Relaxed structures from a DFT study of P on Al's site at the top of the slip by 1/6[11-2] on (111) in Al (Fm-3m)

They can include metastable forms and reference structures, such as a clean host or a free molecule. Learned potentials proposed many of the starting structures, and made any amorphous part.

A guest at one site (Al119P), relaxed in r2SCAN with the slip held:
120
Lattice="8.4746 -4.8928 0 0 9.7857 0 -0.5367 1.3211 23.1766" pbc="T T T"
Al 5.649 -1.632 1.104
Al 1.413 0.815 1.105
Al 4.236 0.815 1.104
Al 7.062 0.816 1.103
Al 0 3.262 1.105
Al 2.824 3.263 1.104
Al 5.65 3.263 1.106
Al 1.412 5.709 1.103
Al 4.237 5.708 1.103
Al 7.063 5.709 1.103
Al 0.001 8.155 1.103
Al 2.825 8.155 1.105
Al 4.236 -0.817 3.413
Al 7.064 -0.816 3.412
Al -0.001 1.63 3.413
Al 2.824 1.631 3.412
Al 5.651 1.631 3.411
Al 1.412 4.078 3.413
Al 4.238 4.079 3.412
Al 7.061 4.076 3.412
Al 0.001 6.524 3.414
Al 2.825 6.526 3.411
Al 5.651 6.523 3.414
Al 1.41 8.97 3.413
Al 7.067 -2.452 5.725
Al 2.825 0.004 5.723
Al 5.654 -0.002 5.723
Al 1.417 2.444 5.723
Al 4.233 2.444 5.724
Al 7.059 2.446 5.729
Al 0.002 4.892 5.726
Al 2.825 4.898 5.723
Al 5.647 4.891 5.729
Al 1.41 7.346 5.725
Al 4.237 7.34 5.726
Al -0.003 9.784 5.729
Al 5.661 -1.638 8.026
Al 1.408 0.814 8.026
Al 4.248 0.805 8.019
Al 7.064 0.814 8.038
Al 0.006 3.256 8.03
Al 2.821 3.276 8.021
Al 5.641 3.258 8.034
Al 1.412 5.721 8.024
Al 4.237 5.711 8.038
Al 7.06 5.701 8.04
Al -0.008 8.156 8.04
Al 2.823 8.161 8.029
P 2.912 1.672 10.165
Al 4.241 -0.847 10.323
Al 7.052 -0.82 10.343
Al 0.034 1.629 10.35
Al 1.387 4.098 10.321
Al -0.009 6.536 10.346
Al 2.815 6.518 10.343
Al 5.655 6.51 10.346
Al 1.428 9.002 10.35
Al 5.613 1.617 10.353
Al 4.204 4.054 10.353
Al 7.041 4.066 10.357
Al 3.681 0.529 12.65
Al 2.3 2.922 12.647
Al 5.116 -1.932 12.722
Al 7.949 -1.94 12.714
Al 0.843 0.486 12.746
Al 6.526 0.505 12.722
Al 7.939 2.941 12.737
Al 5.129 2.961 12.74
Al 0.885 5.398 12.722
Al 3.701 5.401 12.723
Al 6.517 5.404 12.738
Al 2.296 7.855 12.714
Al 7.938 -3.569 15.044
Al 3.699 -1.112 15.017
Al 6.527 -1.129 15.038
Al 2.295 1.324 15.021
Al 5.107 1.316 15.03
Al 7.938 1.314 15.042
Al 0.887 3.76 15.016
Al 3.695 3.766 15.029
Al 6.526 3.768 15.049
Al 2.286 6.217 15.039
Al 5.106 6.218 15.042
Al 0.878 8.658 15.044
Al 2.29 -0.309 17.344
Al 5.112 -0.309 17.342
Al 7.941 -0.313 17.346
Al 0.879 2.138 17.344
Al 3.701 2.137 17.346
Al 6.525 2.136 17.348
Al 2.288 4.582 17.342
Al 5.112 4.582 17.347
Al 3.699 7.033 17.347
Al 6.523 -2.757 17.351
Al 7.939 4.583 17.352
Al 0.874 7.028 17.35
Al 5.113 -1.942 19.661
Al 7.937 -1.941 19.66
Al 0.877 0.505 19.658
Al 3.702 0.505 19.658
Al 6.526 0.505 19.658
Al 2.289 2.953 19.659
Al 5.114 2.952 19.658
Al 7.937 2.951 19.663
Al 0.875 5.399 19.66
Al 3.7 5.4 19.658
Al 6.524 5.398 19.662
Al 2.288 7.846 19.661
Al 7.938 -3.572 21.969
Al 3.7 -1.126 21.969
Al 6.525 -1.125 21.968
Al 2.288 1.32 21.968
Al 5.114 1.321 21.968
Al 7.938 1.321 21.968
Al 0.874 3.767 21.97
Al 3.702 3.768 21.969
Al 6.526 3.768 21.969
Al 2.288 6.215 21.968
Al 5.112 6.215 21.969
Al 0.876 8.66 21.969

A guest at one site (Al119P), relaxed in r2SCAN with the slip held:
120
Lattice="8.4746 -4.8928 0 0 9.7857 0 -0.5367 1.3211 23.1766" pbc="T T T"
Al 5.649 -1.632 1.099
Al 1.413 0.816 1.099
Al 4.236 0.815 1.098
Al 7.063 0.816 1.098
Al 0 3.261 1.1
Al 2.825 3.263 1.1
Al 5.65 3.262 1.101
Al 1.412 5.708 1.098
Al 4.238 5.708 1.098
Al 7.063 5.708 1.097
Al 0.001 8.155 1.098
Al 2.825 8.154 1.1
Al 4.236 -0.816 3.405
Al 7.064 -0.817 3.405
Al -0.001 1.63 3.409
Al 2.824 1.632 3.405
Al 5.65 1.632 3.405
Al 1.413 4.079 3.41
Al 4.238 4.08 3.408
Al 7.062 4.076 3.407
Al 0 6.522 3.409
Al 2.826 6.525 3.407
Al 5.653 6.523 3.409
Al 1.409 8.97 3.407
Al 7.067 -2.45 5.722
Al 2.824 0.004 5.714
Al 5.657 -0.003 5.713
Al 1.417 2.446 5.718
Al 4.232 2.446 5.717
Al 7.057 2.447 5.724
Al 0.001 4.893 5.722
Al 2.826 4.892 5.726
Al 5.648 4.892 5.724
Al 1.409 7.345 5.717
Al 4.236 7.339 5.718
Al -0.002 9.785 5.726
Al 5.658 -1.636 8.024
Al 1.412 0.816 8.023
Al 4.252 0.803 8
Al 7.061 0.816 8.032
Al 0.01 3.256 8.033
Al 2.821 3.268 8.033
Al 5.638 3.258 8.032
Al 1.412 5.724 8.015
Al 4.239 5.714 8.032
Al 7.059 5.702 8.034
Al -0.009 8.158 8.034
Al 2.822 8.157 8.014
P 3.019 1.485 10.203
Al 4.236 -0.845 10.319
Al 7.034 -0.799 10.338
Al 5.632 1.645 10.35
Al 0.021 1.652 10.348
Al 1.376 4.12 10.317
Al 2.806 6.547 10.336
Al 5.646 6.513 10.345
Al -0.009 6.551 10.339
Al 1.41 9.021 10.342
Al 4.174 4.058 10.353
Al 7.029 4.088 10.352
Al 2.302 2.917 12.619
Al 5.115 -1.934 12.717
Al 7.945 -1.937 12.709
Al 0.843 0.485 12.743
Al 3.688 0.522 12.672
Al 6.522 0.506 12.72
Al 7.938 2.939 12.73
Al 5.13 2.963 12.739
Al 0.886 5.4 12.72
Al 3.7 5.406 12.718
Al 6.519 5.402 12.737
Al 2.295 7.86 12.711
Al 7.937 -3.569 15.039
Al 3.7 -1.116 15.023
Al 6.525 -1.127 15.033
Al 2.294 1.326 15.016
Al 5.108 1.318 15.033
Al 7.939 1.314 15.037
Al 0.888 3.758 15.005
Al 3.692 3.766 15.021
Al 6.527 3.767 15.046
Al 2.287 6.219 15.036
Al 5.107 6.217 15.039
Al 0.876 8.658 15.041
Al 6.523 -2.757 17.347
Al 2.289 -0.308 17.34
Al 5.113 -0.309 17.342
Al 7.941 -0.313 17.341
Al 0.878 2.139 17.339
Al 3.7 2.138 17.342
Al 6.526 2.137 17.346
Al 2.287 4.582 17.336
Al 5.111 4.582 17.341
Al 7.939 4.583 17.348
Al 0.875 7.027 17.346
Al 3.699 7.032 17.345
Al 5.113 -1.942 19.658
Al 7.938 -1.941 19.656
Al 0.877 0.506 19.654
Al 3.702 0.505 19.654
Al 6.527 0.505 19.654
Al 2.289 2.953 19.655
Al 5.114 2.952 19.654
Al 7.938 2.952 19.659
Al 0.875 5.399 19.654
Al 3.699 5.399 19.654
Al 6.523 5.399 19.658
Al 2.288 7.846 19.656
Al 7.937 -3.572 21.964
Al 3.7 -1.126 21.965
Al 6.525 -1.125 21.964
Al 2.287 1.32 21.963
Al 5.114 1.322 21.963
Al 7.938 1.321 21.963
Al 0.874 3.768 21.965
Al 3.701 3.769 21.964
Al 6.525 3.768 21.964
Al 2.288 6.215 21.962
Al 5.112 6.214 21.964
Al 0.876 8.66 21.964

A guest at one site (Al119P), relaxed in r2SCAN with the slip held:
120
Lattice="8.4746 -4.8928 0 0 9.7857 0 -0.5367 1.3211 23.1766" pbc="T T T"
Al 5.65 -1.632 1.106
Al 1.412 0.817 1.109
Al 4.238 0.817 1.107
Al 7.062 0.816 1.109
Al 0 3.262 1.107
Al 2.826 3.262 1.108
Al 5.648 3.261 1.106
Al 1.412 5.709 1.105
Al 4.238 5.707 1.109
Al 7.062 5.709 1.106
Al 0 8.154 1.106
Al 2.824 8.153 1.106
Al 4.239 -0.816 3.418
Al 7.066 -0.815 3.417
Al 0.005 1.63 3.417
Al 2.82 1.628 3.42
Al 5.645 1.629 3.418
Al 1.413 4.08 3.418
Al 4.233 4.075 3.418
Al 7.056 4.073 3.41
Al 0.001 6.528 3.415
Al 2.827 6.525 3.416
Al 5.654 6.522 3.415
Al 1.414 8.975 3.417
Al 7.067 -2.447 5.721
Al 2.831 -0.002 5.721
Al 5.652 -0.002 5.728
Al 4.23 2.442 5.731
Al 7.062 2.447 5.726
Al 1.413 2.453 5.721
Al 0.002 4.895 5.725
Al 2.825 4.895 5.727
Al 5.651 4.891 5.726
Al 1.414 7.342 5.721
Al 4.241 7.339 5.726
Al -0.011 9.78 5.702
P 1.344 0.778 7.806
Al 5.655 -1.625 8.028
Al 4.232 0.827 8.03
Al 7.067 0.818 8.025
Al 0.009 3.255 8.021
Al 2.832 3.252 8.03
Al 5.663 3.269 8.026
Al 1.419 5.709 8.028
Al 4.242 5.711 8.025
Al 7.071 5.72 8.02
Al 0.016 8.157 8.021
Al 2.824 8.165 8.023
Al 4.216 -0.806 10.326
Al 7.052 -0.813 10.335
Al 0.012 1.627 10.321
Al 2.814 1.624 10.328
Al 5.657 1.637 10.338
Al 1.41 4.055 10.327
Al 4.245 4.081 10.339
Al 7.082 4.088 10.32
Al 0.003 6.515 10.335
Al 2.821 6.514 10.335
Al 5.644 6.53 10.334
Al 1.416 8.983 10.319
Al 5.111 -1.94 12.72
Al 7.941 -1.947 12.706
Al 0.88 0.507 12.722
Al 3.701 0.507 12.721
Al 6.526 0.503 12.724
Al 2.291 2.952 12.721
Al 5.113 2.952 12.724
Al 7.936 2.954 12.713
Al 0.875 5.397 12.72
Al 3.698 5.4 12.724
Al 6.527 5.396 12.712
Al 2.282 7.85 12.706
Al 7.937 -3.571 15.037
Al 3.7 -1.126 15.037
Al 6.526 -1.126 15.04
Al 2.289 1.322 15.043
Al 5.114 1.322 15.043
Al 7.937 1.322 15.039
Al 0.875 3.768 15.036
Al 3.702 3.767 15.042
Al 6.526 3.767 15.039
Al 2.287 6.214 15.04
Al 5.113 6.212 15.039
Al 0.876 8.658 15.037
Al 2.289 -0.311 17.349
Al 7.939 4.583 17.349
Al 6.524 -2.755 17.351
Al 5.114 -0.31 17.35
Al 7.937 -0.309 17.35
Al 0.876 2.138 17.35
Al 3.702 2.137 17.352
Al 6.526 2.136 17.352
Al 2.287 4.584 17.351
Al 5.112 4.584 17.352
Al 0.876 7.029 17.352
Al 3.7 7.028 17.351
Al 5.113 -1.941 19.662
Al 7.937 -1.941 19.665
Al 0.875 0.505 19.663
Al 3.701 0.506 19.663
Al 6.526 0.505 19.662
Al 2.289 2.952 19.663
Al 5.114 2.953 19.663
Al 7.938 2.951 19.664
Al 0.876 5.399 19.662
Al 3.7 5.399 19.663
Al 6.525 5.398 19.665
Al 2.288 7.844 19.663
Al 7.939 -3.572 21.973
Al 3.7 -1.127 21.973
Al 6.525 -1.125 21.972
Al 2.288 1.321 21.972
Al 5.114 1.322 21.971
Al 7.938 1.321 21.972
Al 0.876 3.769 21.972
Al 3.7 3.768 21.972
Al 6.526 3.767 21.971
Al 2.289 6.213 21.971
Al 5.113 6.214 21.971
Al 0.876 8.66 21.972

A guest at one site (Al119P), relaxed in r2SCAN with the slip held:
120
Lattice="8.4746 -4.8928 0 0 9.7857 0 -0.5367 1.3211 23.1766" pbc="T T T"
Al 5.653 -1.631 1.112
Al 1.413 0.819 1.106
Al 4.233 0.818 1.123
Al 7.063 0.813 1.113
Al 0.004 3.26 1.105
Al 2.822 3.26 1.107
Al 5.647 3.264 1.112
Al 1.413 5.705 1.123
Al 4.237 5.706 1.113
Al 7.065 5.709 1.121
Al 0.002 8.157 1.112
Al 2.823 8.156 1.112
Al 4.244 -0.819 3.418
Al 7.077 -0.823 3.423
Al 0.007 1.636 3.422
Al 2.818 1.636 3.424
Al 5.655 1.626 3.418
Al 1.413 4.069 3.422
Al 4.222 4.069 3.423
Al 7.057 4.076 3.417
Al 0.002 6.529 3.418
Al 2.823 6.529 3.417
Al 5.645 6.519 3.417
Al 1.412 8.987 3.423
Al 7.071 -2.449 5.718
Al 2.826 0.01 5.718
Al 5.656 -0.002 5.719
Al 4.23 2.444 5.717
Al 7.063 2.447 5.717
Al 0.01 4.887 5.716
Al 2.821 4.886 5.716
Al 5.652 4.893 5.718
Al 1.415 7.341 5.719
Al 4.238 7.339 5.717
Al 0.005 9.794 5.719
P 1.386 2.447 5.807
Al 5.646 -1.627 8.016
Al 1.413 0.814 8.015
Al 4.227 0.82 8.014
Al 7.059 0.816 8.014
Al -0.002 3.262 8.016
Al 2.826 3.262 8.012
Al 5.653 3.265 8.015
Al 1.412 5.698 8.015
Al 4.241 5.711 8.014
Al 7.072 5.713 8.017
Al 0.001 8.15 8.017
Al 2.824 8.151 8.016
Al 4.236 -0.814 10.33
Al 7.062 -0.816 10.326
Al 0.005 1.633 10.334
Al 2.821 1.633 10.334
Al 5.647 1.632 10.33
Al 1.413 4.074 10.333
Al 4.239 4.079 10.322
Al 7.063 4.079 10.332
Al 0.001 6.521 10.332
Al 2.824 6.521 10.331
Al 5.653 6.523 10.333
Al 1.411 8.969 10.326
Al 5.111 -1.942 12.722
Al 7.938 -1.939 12.723
Al 0.876 0.504 12.723
Al 3.702 0.506 12.72
Al 6.526 0.506 12.72
Al 2.287 2.951 12.725
Al 5.113 2.954 12.718
Al 7.936 2.952 12.722
Al 0.877 5.4 12.72
Al 3.702 5.397 12.718
Al 6.526 5.398 12.725
Al 2.288 7.845 12.721
Al 7.938 -3.572 15.042
Al 3.7 -1.126 15.044
Al 6.525 -1.125 15.041
Al 2.288 1.32 15.043
Al 5.114 1.323 15.041
Al 7.937 1.321 15.041
Al 0.876 3.769 15.045
Al 3.701 3.768 15.04
Al 6.525 3.766 15.044
Al 2.289 6.214 15.041
Al 5.111 6.214 15.042
Al 0.876 8.661 15.042
Al 6.524 -2.756 17.354
Al 2.288 -0.311 17.353
Al 5.113 -0.309 17.353
Al 7.936 -0.309 17.355
Al 0.876 2.135 17.353
Al 3.701 2.137 17.352
Al 6.526 2.136 17.353
Al 2.29 4.584 17.354
Al 5.113 4.584 17.354
Al 7.939 4.582 17.353
Al 0.876 7.03 17.352
Al 3.7 7.03 17.354
Al 5.113 -1.94 19.665
Al 7.938 -1.941 19.667
Al 0.876 0.506 19.669
Al 3.7 0.504 19.665
Al 6.525 0.506 19.669
Al 2.288 2.951 19.666
Al 5.114 2.954 19.665
Al 7.937 2.952 19.665
Al 0.875 5.4 19.667
Al 3.701 5.399 19.669
Al 6.527 5.398 19.665
Al 2.29 7.843 19.665
Al 7.937 -3.572 21.977
Al 3.701 -1.126 21.98
Al 6.525 -1.126 21.975
Al 2.289 1.321 21.976
Al 5.113 1.321 21.975
Al 7.939 1.322 21.976
Al 0.875 3.767 21.969
Al 3.701 3.767 21.975
Al 6.526 3.768 21.98
Al 2.288 6.215 21.976
Al 5.113 6.214 21.975
Al 0.876 8.66 21.974

A guest at one site (Al119P), relaxed in r2SCAN with the slip held:
120
Lattice="8.4746 -4.8928 0 0 9.7857 0 -0.5367 1.3211 23.1766" pbc="T T T"
Al 5.652 -1.632 1.112
Al 1.415 0.817 1.114
Al 4.236 0.818 1.112
Al 7.064 0.813 1.112
Al 0.01 3.257 1.113
Al 2.825 3.259 1.115
Al 5.64 3.257 1.113
Al 1.414 5.711 1.11
Al 4.236 5.712 1.111
Al 7.06 5.706 1.112
Al -0.003 8.154 1.112
Al 2.825 8.164 1.111
P 2.829 1.616 3.335
Al 4.23 -0.809 3.409
Al 7.059 -0.813 3.408
Al 0.01 1.636 3.409
Al 5.641 1.636 3.408
Al 1.414 4.071 3.408
Al 4.234 4.069 3.408
Al 7.063 4.08 3.409
Al 0 6.524 3.408
Al 2.825 6.524 3.408
Al 5.649 6.524 3.408
Al 1.418 8.977 3.409
Al 7.058 -2.442 5.707
Al 2.824 0.01 5.702
Al 5.635 0.008 5.704
Al 1.418 2.441 5.704
Al 4.231 2.442 5.702
Al 7.067 2.451 5.707
Al -0.005 4.895 5.708
Al 2.825 4.877 5.704
Al 5.655 4.894 5.708
Al 1.415 7.334 5.708
Al 4.235 7.335 5.708
Al 0.015 9.793 5.704
Al 5.648 -1.63 8.014
Al 1.416 0.817 8.02
Al 4.234 0.818 8.02
Al 7.06 0.815 8.014
Al 0.004 3.259 8.005
Al 2.826 3.259 8.021
Al 5.647 3.261 8.005
Al 1.413 5.707 8.015
Al 4.236 5.707 8.015
Al 7.065 5.707 8.015
Al 0.001 8.156 8.015
Al 2.824 8.159 8.004
Al 4.236 -0.816 10.336
Al 7.063 -0.815 10.336
Al -0.002 1.631 10.335
Al 2.825 1.631 10.344
Al 5.651 1.633 10.335
Al 1.412 4.077 10.336
Al 4.24 4.078 10.334
Al 7.062 4.076 10.337
Al -0.001 6.523 10.332
Al 2.825 6.525 10.337
Al 5.649 6.524 10.331
Al 1.412 8.968 10.335
Al 5.113 -1.943 12.727
Al 7.938 -1.94 12.727
Al 0.876 0.505 12.723
Al 3.701 0.505 12.727
Al 6.525 0.506 12.726
Al 2.288 2.954 12.729
Al 5.114 2.952 12.725
Al 7.938 2.951 12.728
Al 0.875 5.4 12.725
Al 3.7 5.398 12.726
Al 6.524 5.4 12.726
Al 2.288 7.846 12.727
Al 7.937 -3.572 15.047
Al 3.701 -1.126 15.048
Al 6.525 -1.125 15.046
Al 2.287 1.32 15.047
Al 5.113 1.322 15.047
Al 7.939 1.321 15.046
Al 0.874 3.768 15.049
Al 3.702 3.768 15.047
Al 6.526 3.768 15.046
Al 2.288 6.215 15.046
Al 5.112 6.214 15.047
Al 0.875 8.659 15.047
Al 6.526 -2.756 17.357
Al 2.288 -0.31 17.36
Al 5.112 -0.311 17.358
Al 7.938 -0.31 17.359
Al 0.876 2.136 17.359
Al 3.7 2.136 17.358
Al 6.526 2.138 17.357
Al 2.288 4.584 17.359
Al 5.113 4.584 17.359
Al 7.939 4.583 17.356
Al 0.875 7.029 17.357
Al 3.701 7.028 17.357
Al 5.114 -1.941 19.672
Al 7.937 -1.941 19.67
Al 0.874 0.506 19.67
Al 3.7 0.505 19.67
Al 6.526 0.505 19.669
Al 2.288 2.952 19.668
Al 5.114 2.952 19.669
Al 7.939 2.952 19.673
Al 0.876 5.399 19.671
Al 3.701 5.399 19.67
Al 6.525 5.398 19.669
Al 2.288 7.845 19.668
Al 7.939 -3.572 21.985
Al 3.699 -1.123 21.979
Al 6.529 -1.126 21.98
Al 2.288 1.326 21.978
Al 5.112 1.322 21.986
Al 7.94 1.318 21.981
Al 0.881 3.765 21.978
Al 3.696 3.766 21.979
Al 6.522 3.768 21.979
Al 2.289 6.213 21.986
Al 5.111 6.212 21.98
Al 0.877 8.663 21.978

A guest at one site (Al119P), relaxed in r2SCAN with the slip held:
120
Lattice="8.4746 -4.8928 0 0 9.7857 0 -0.5367 1.3211 23.1766" pbc="T T T"
Al 5.646 -1.631 1.092
P 1.445 0.819 1.126
Al 4.228 0.814 1.092
Al 7.061 0.815 1.093
Al 0.001 3.254 1.093
Al 2.817 3.257 1.092
Al 5.645 3.26 1.093
Al 1.409 5.708 1.092
Al 4.235 5.708 1.092
Al 7.069 5.707 1.093
Al 0.001 8.163 1.093
Al 2.818 8.16 1.094
Al 4.226 -0.81 3.388
Al 7.057 -0.814 3.389
Al 0.003 1.627 3.383
Al 2.822 1.628 3.388
Al 5.652 1.634 3.389
Al 1.412 4.066 3.389
Al 4.241 4.078 3.39
Al 7.075 4.084 3.387
Al 0.001 6.52 3.39
Al 2.823 6.52 3.39
Al 5.646 6.527 3.389
Al 1.412 8.975 3.385
Al 7.065 -2.448 5.69
Al 2.821 0.002 5.701
Al 5.647 0 5.699
Al 1.412 2.442 5.701
Al 4.236 2.446 5.692
Al 7.064 2.448 5.698
Al 0.001 4.891 5.699
Al 2.824 4.89 5.699
Al 5.653 4.892 5.699
Al 1.412 7.341 5.691
Al 4.236 7.341 5.697
Al 0.004 9.788 5.699
Al 5.65 -1.63 8.01
Al 1.412 0.815 8.013
Al 4.238 0.816 8.01
Al 7.061 0.816 8.007
Al 0 3.263 8.009
Al 2.826 3.262 8.009
Al 5.65 3.262 8.011
Al 1.413 5.708 8.012
Al 4.237 5.707 8.007
Al 7.061 5.708 8.01
Al 0 8.154 8.009
Al 2.825 8.154 8.009
Al 4.237 -0.816 10.328
Al 7.063 -0.814 10.33
Al 0.001 1.632 10.33
Al 2.824 1.631 10.329
Al 5.649 1.63 10.332
Al 1.413 4.078 10.327
Al 4.237 4.078 10.331
Al 7.063 4.077 10.328
Al -0.001 6.525 10.332
Al 2.825 6.524 10.331
Al 5.649 6.522 10.331
Al 1.413 8.97 10.329
Al 5.112 -1.94 12.719
Al 7.936 -1.941 12.721
Al 0.876 0.504 12.719
Al 3.701 0.505 12.719
Al 6.527 0.506 12.719
Al 2.289 2.953 12.719
Al 5.113 2.952 12.72
Al 7.938 2.951 12.72
Al 0.876 5.399 12.719
Al 3.701 5.399 12.72
Al 6.525 5.398 12.72
Al 2.289 7.843 12.719
Al 7.938 -3.572 15.041
Al 3.7 -1.127 15.039
Al 6.526 -1.126 15.042
Al 2.287 1.32 15.04
Al 5.113 1.322 15.039
Al 7.938 1.321 15.039
Al 0.875 3.768 15.041
Al 3.7 3.768 15.042
Al 6.526 3.767 15.039
Al 2.289 6.213 15.038
Al 5.114 6.214 15.039
Al 0.876 8.661 15.043
Al 5.113 -0.31 17.35
Al 0.875 2.136 17.346
Al 0.876 7.029 17.349
Al 6.525 -2.757 17.352
Al 2.288 -0.31 17.351
Al 7.939 -0.31 17.352
Al 3.701 2.137 17.35
Al 6.527 2.137 17.355
Al 2.288 4.584 17.351
Al 5.113 4.584 17.35
Al 7.936 4.583 17.352
Al 3.701 7.029 17.354
Al 5.116 -1.941 19.664
Al 7.942 -1.943 19.661
Al 0.875 0.509 19.66
Al 3.697 0.507 19.672
Al 6.527 0.503 19.665
Al 2.285 2.951 19.661
Al 5.11 2.953 19.664
Al 7.939 2.954 19.664
Al 0.876 5.395 19.673
Al 3.7 5.397 19.664
Al 6.529 5.4 19.674
Al 2.286 7.847 19.663
Al 7.944 -3.568 21.978
Al 3.705 -1.127 21.969
Al 6.539 -1.132 21.974
Al 2.283 1.326 21.973
Al 5.116 1.317 21.97
Al 7.939 1.325 21.968
Al 0.877 3.76 21.977
Al 3.688 3.761 21.971
Al 6.52 3.765 21.969
Al 2.286 6.219 21.968
Al 5.108 6.21 21.969
Al 0.876 8.675 21.973
